Relaxed surfaces of SrPtO3 (R-3)

Miller indices refer to the conventional cell with roughly a = 5.5 Å, c = 16.3 Å. A slab's termination, or an adsorbate's site, needn't be the most stable one. Unless it was free, the lattice is the bulk crystal's, which may come from another functional.

A (0001) slab (18 O, 6 Pt and 6 Sr atoms), relaxed in r2SCAN:
30
Lattice="5.5417 0 0 -2.7709 4.7993 0 0 0 30.2867" pbc="T T F"
Sr 0 0 8.524
O 2.315 0.024 8.622
O 4.364 1.993 8.622
O 1.634 2.783 8.622
Pt 0 3.2 9.714
Pt 2.771 1.6 9.776
O 0.893 1.654 10.778
O -1.785 3.199 10.778
O 0.892 4.745 10.778
Sr 0 0 12.137
Sr 0 3.2 12.869
O 1.709 0.157 14.078
O 4.551 1.401 14.078
O 2.053 3.241 14.078
Pt 2.771 1.6 15.088
Pt 0 0 15.198
O 3.762 0.199 16.209
O 1.062 1.442 16.209
O 3.489 3.158 16.209
Sr 0 3.2 17.418
Sr 2.771 1.6 18.15
O -0.892 1.654 19.508
O 1.785 3.2 19.508
O -0.893 4.745 19.508
Pt 0 0 20.511
Pt 0 3.2 20.573
O 0.456 1.576 21.664
O -1.634 3.616 21.664
O 1.178 4.406 21.664
Sr 2.771 1.6 21.763

A (3-1-24) slab (42 O, 14 Pt and 14 Sr atoms), relaxed in r2SCAN:
70
Lattice="6.1845 0 0 -1.2187 13.7955 0 0 0 26.5096" pbc="T T F"
O 5.351 5.958 7.693
O 2.18 11.987 7.946
Sr 2.467 9.641 8.145
Sr 4.413 13.144 8.187
O 0.273 8.876 8.363
Pt 4.878 7.716 8.532
O 3.027 6.97 8.586
O 1.586 0.348 8.779
O 2.435 4.208 8.807
Pt 4.037 5.234 8.931
O 5.119 3.613 9.482
O -0.477 11.571 9.496
Sr 0.989 5.981 9.623
Pt 1.293 12.635 9.628
Sr 1.266 2.413 9.786
O 4.375 9.161 9.824
O 3.024 13.642 10.005
Pt 0.117 9.754 10.207
O 1.851 10.699 10.274
O 3.676 5.309 10.895
O 0.955 8.075 11.007
Sr 3.788 11.153 11.333
O 3.116 2.448 11.388
Pt 4.76 3.724 11.478
O 0.311 4.74 11.619
Sr 3.613 7.665 11.65
O 0.986 13.494 11.577
O 5.617 1.91 11.73
Pt 3.982 0.684 11.818
O -0.229 10.092 12.185
O 3.827 12.977 12.748
Pt 0.908 8.546 12.982
O 2.625 9.709 13.001
O 5.53 7.185 13.101
Sr 1.226 1.862 13.182
Sr 0.038 12.153 13.328
O 1.919 6.83 13.409
O 4.823 4.306 13.509
Pt 0.356 5.468 13.528
O 3.622 1.038 13.762
O 1.493 3.922 14.325
Pt 3.467 13.331 14.692
O 1.832 12.104 14.78
O 0.278 0.521 14.932
Sr 3.836 6.35 14.86
O 0.953 9.275 14.891
Pt 2.689 10.29 15.031
O 4.333 11.567 15.121
Sr 3.661 2.862 15.177
O 0.309 5.939 15.502
O 3.773 8.706 15.615
O 5.598 3.316 16.236
Pt 1.147 4.261 16.303
O 4.424 0.373 16.504
O 3.073 4.854 16.686
Sr -0.002 11.602 16.724
Pt -0.029 1.38 16.882
Sr 0.276 8.033 16.887
O 1.741 2.444 17.013
O 2.33 10.402 17.027
Pt 3.412 8.781 17.578
O 5.014 9.807 17.702
O -0.322 13.667 17.73
O 4.421 7.045 17.924
Pt 2.571 6.298 17.977
O 0.991 5.138 18.147
Sr 3.036 0.871 18.322
Sr 4.981 4.374 18.365
O 5.269 2.027 18.564
O 2.097 8.056 18.816

A (11-26) slab (36 O, 12 Pt and 12 Sr atoms), relaxed in r2SCAN with the first 22 atoms held:
60
Lattice="8.3041 0 0 -3.6983 8.8575 0 0 0 26.2852" pbc="T T F"
O 3.001 6.393 10.93
O -1.186 3.033 11.527
O 5.792 5.632 11.74
O 8.034 0.08 11.807
Sr -1.874 7.886 11.827
Pt 2.558 8.003 12.145
Pt 3.863 5.08 12.226
Sr -0.009 5.197 12.544
O 2.086 4.145 12.564
O 0.629 7.45 12.632
O 3.001 1.192 12.844
O 3.42 6.689 13.441
O 5.792 0.431 13.654
Sr 6.43 2.685 13.741
O 4.336 3.736 13.721
Pt 2.558 2.802 14.059
Pt 0.165 8.737 14.14
O 0.629 2.25 14.545
O -1.613 7.802 14.478
Sr 4.597 8.854 14.458
O -0.697 4.849 14.758
O 3.42 1.489 15.355
O -2.174 7.654 7.491
Sr 0.331 3.707 7.955
O 0.816 6.962 8.071
Sr 5.057 0.479 8.426
Pt -0.991 6.556 8.436
O 2.859 0.993 8.499
Pt 1.092 0.347 8.551
O 2.435 4.027 8.593
Sr 3.278 6.148 8.625
O 5.634 5.561 8.908
O 3.756 8.812 8.884
O 6.408 2.677 9.038
O 0.595 1.962 9.578
O -0.374 5.167 9.777
Pt 6.197 4.292 10.29
Pt 7.209 1.371 10.358
Sr 2.642 2.547 10.522
O 5.499 0.485 10.867
O 4.53 3.647 11.019
O 1.891 4.235 15.266
O 0.922 7.397 15.418
Sr 3.779 5.335 15.763
Pt -0.788 6.511 15.927
Pt 0.224 3.59 15.995
O 6.795 2.715 16.509
O 5.826 5.92 16.707
O 0.013 5.204 17.248
O 0.787 2.321 17.378
O -1.033 7.927 17.401
Sr 3.143 1.734 17.661
O 3.986 3.855 17.692
Pt -2.975 7.535 17.735
Pt 7.412 1.326 17.85
O 3.563 6.888 17.786
Sr 1.364 7.402 17.859
O 5.605 0.92 18.214
Sr 6.09 4.174 18.33
O 0.291 0.228 18.794

A (11-23) slab (30 O, 10 Pt and 10 Sr atoms), relaxed in r2SCAN with the first 20 atoms held:
50
Lattice="6.1845 0 0 2.4829 9.2719 0 0 0 27.796" pbc="T T F"
O 3.415 2.214 12.251
O 4.306 5.713 12.337
Sr 2.45 7.625 12.261
O 6.184 3.37 12.373
O 6.799 6.218 12.646
O 4.92 8.561 12.61
O 5.207 0.446 12.732
Sr 2.47 4.307 12.721
Pt 3.435 0.736 13.693
Pt 5.187 6.892 13.745
Sr 6.152 3.321 14.716
O 3.415 7.182 14.706
O 1.823 1.41 14.792
O 6.184 8.339 14.828
O 4.316 1.914 15.1
O 2.438 4.258 15.064
Sr 6.172 0.003 15.176
O 5.207 5.414 15.186
Pt 3.435 5.705 16.147
Pt 2.704 2.588 16.2
O 6.925 8.108 8.252
O 3.195 7.494 9.182
Pt 7.53 6.661 9.41
Pt 8.164 9.094 9.359
Sr 2.57 2.861 9.539
O 4.177 1.083 9.796
O 5.664 6.244 9.768
O 0.588 1.277 10.14
Sr 5.086 8.522 10.123
O 4.861 3.636 10.171
O 1.494 4.859 10.294
Pt 5.155 2.005 11.298
Pt 5.866 5.011 11.267
O 0.942 2.841 17.131
Sr 6.127 7.92 17.069
O 1.821 6.345 17.181
O 2.685 0.922 17.409
O 3.504 4.085 17.381
O 4.201 6.877 17.537
O 5.886 0.056 17.611
Pt 1.023 1.38 18.538
Pt 2.652 7.569 18.639
Sr 7.343 4.629 18.756
O 7.073 7.631 19.404
O 5.727 2.305 19.494
Sr 3.958 0.662 19.583
O 2.308 2.536 19.605
O 3.722 8.945 19.559
Sr 4.116 4.012 19.718
O 2.944 5.962 19.738

A (01-12) slab (18 O, 6 Pt and 6 Sr atoms), relaxed in r2SCAN:
30
Lattice="5.5417 0 0 0 6.1845 0 0 0 26.5072" pbc="T T F"
Sr 2.67 4.999 7.947
O 0.625 3.934 7.998
O 1.651 1.166 8.134
Pt 5.478 2.189 8.623
O 4.301 0.547 8.981
O 3.74 3.073 9.073
Pt 2.72 1.439 9.822
Sr 5.476 5.031 10.074
O 1.017 2.46 10.247
O 2.098 5.833 10.562
O 3.519 1.441 11.754
O 4.535 4.868 12.243
Sr 5.521 2.499 12.372
Pt 2.774 5.895 12.521
O 1.088 0.616 13.226
O 1.683 4.304 13.281
Pt 5.538 5.209 13.986
Sr 2.791 2.421 14.135
O 3.777 0.052 14.265
O 4.794 3.479 14.753
O 0.673 5.272 15.945
O 1.753 2.46 16.26
Sr 2.836 6.073 16.433
Pt 0.051 3.481 16.686
O 4.573 1.847 17.435
O 4.011 4.373 17.526
Pt 2.834 2.731 17.884
O 1.119 3.754 18.373
O 2.146 0.987 18.509
Sr 0.101 6.105 18.56
